Relaxed surfaces of PtCo4 (I4/m)

Miller indices refer to the conventional cell with roughly a = 5.7 Å, c = 3.6 Å. A slab's termination, or an adsorbate's site, needn't be the most stable one. Unless it was free, the lattice is the bulk crystal's, which may come from another functional.

A (121) slab (20 Co and 5 Pt atoms, net moment 40.4 μB), relaxed in r2SCAN:
25
Lattice="4.4404 0 0 2.196 6.3951 0 0 0 22.67" pbc="T T F"
Pt 3.7 1.289 7.089
Co 1.486 2.566 7.217
Co 3.659 3.879 7.235
Co 5.911 5.116 7.252
Co 3.686 6.388 7.255
Co 2.923 0.048 9.206
Co 0.769 1.273 9.199
Co 2.938 2.537 9.219
Co 2.955 5.169 9.179
Pt 5.17 3.856 9.295
Co 2.224 1.302 11.244
Pt 0 0 11.335
Co 4.358 2.575 11.344
Co 2.278 3.82 11.326
Co 4.412 5.093 11.426
Pt 1.466 2.539 13.375
Co 3.681 1.226 13.491
Co 3.698 3.858 13.451
Co 5.867 5.123 13.471
Co 3.713 6.347 13.464
Co 2.95 0.007 15.415
Co 0.725 1.279 15.418
Co 2.977 2.516 15.435
Co 5.15 3.829 15.453
Pt 2.936 5.106 15.581

A (231) slab (28 Co and 7 Pt atoms, net moment 57 μB), relaxed in r2SCAN:
35
Lattice="4.4404 0 0 -0.7804 9.1831 0 0 0 24.1275" pbc="T T F"
Co 3.442 2.714 7.34
Co 1.429 1.363 7.479
Pt 3.667 0.186 7.662
Co 0.697 8.138 8.112
Co 2.947 6.967 8.413
Co 0.74 5.802 8.703
Pt 0.844 3.299 8.942
Co 3.058 4.562 8.912
Co 2.986 1.925 9.491
Co 0.793 0.726 9.699
Co 2.143 8.687 10.004
Co 0.019 7.462 10.296
Pt 2.255 6.21 10.723
Co 0.042 4.916 10.949
Co 2.27 3.671 11.108
Co -0.024 2.512 11.344
Co 2.222 1.254 11.683
Pt 0 0 12.064
Co 1.438 7.929 12.444
Co 3.684 6.672 12.784
Co 1.39 5.512 13.02
Co 3.618 4.267 13.179
Pt 1.405 2.973 13.405
Co 3.641 1.721 13.831
Co 1.517 0.496 14.124
Co 2.867 8.457 14.428
Co 0.674 7.258 14.637
Co 0.602 4.621 15.216
Pt 2.816 5.884 15.185
Co 2.92 3.381 15.425
Co 0.713 2.216 15.715
Co 2.963 1.045 16.015
Pt -0.007 8.997 16.465
Co 2.231 7.82 16.649
Co 0.218 6.469 16.787

A (101) slab (16 Co and 4 Pt atoms, net moment 32.6 μB), relaxed in r2SCAN:
20
Lattice="4.4404 0 0 0.732 4.3796 0 0 0 25.8501" pbc="T T F"
Co 4.388 2.249 7.333
Co 2.224 1.222 7.912
Pt 0.752 4.371 8.262
Co 2.946 3.272 8.935
Co 0.808 2.136 9.606
Co 2.954 1.014 10.154
Co 1.492 4.318 10.798
Pt 3.691 3.139 11.41
Co 1.465 1.978 11.985
Co 3.765 0.864 12.636
Co 2.187 4.176 13.214
Co 4.488 3.062 13.865
Pt 2.261 1.901 14.441
Co 4.461 0.722 15.052
Co 2.999 4.027 15.696
Co 0.705 2.904 16.244
Co 3.007 1.769 16.916
Pt 0.761 0.669 17.588
Co 3.728 3.819 17.938
Co 1.565 2.792 18.517

A (100) slab (16 Co and 4 Pt atoms, net moment 32.8 μB), relaxed in r2SCAN:
20
Lattice="3.6057 0 0 0 5.7387 0 0 0 25.0316" pbc="T T F"
Co 0 3.388 7.322
Co 1.803 1.791 7.781
Pt 0 0.019 8.12
Co 1.803 3.997 8.793
Co 0 2.301 9.377
Co 1.803 0.535 9.917
Co 0 4.649 10.515
Pt 1.803 2.88 11.107
Co 0 1.107 11.633
Co 1.803 5.217 12.142
Co 0 3.391 12.89
Co 1.803 1.762 13.399
Pt 0 5.729 13.925
Co 1.803 3.959 14.517
Co 0 2.335 15.115
Co 1.803 0.569 15.655
Co 0 4.611 16.239
Pt 1.803 2.85 16.912
Co 0 1.078 17.251
Co 1.803 5.22 17.709
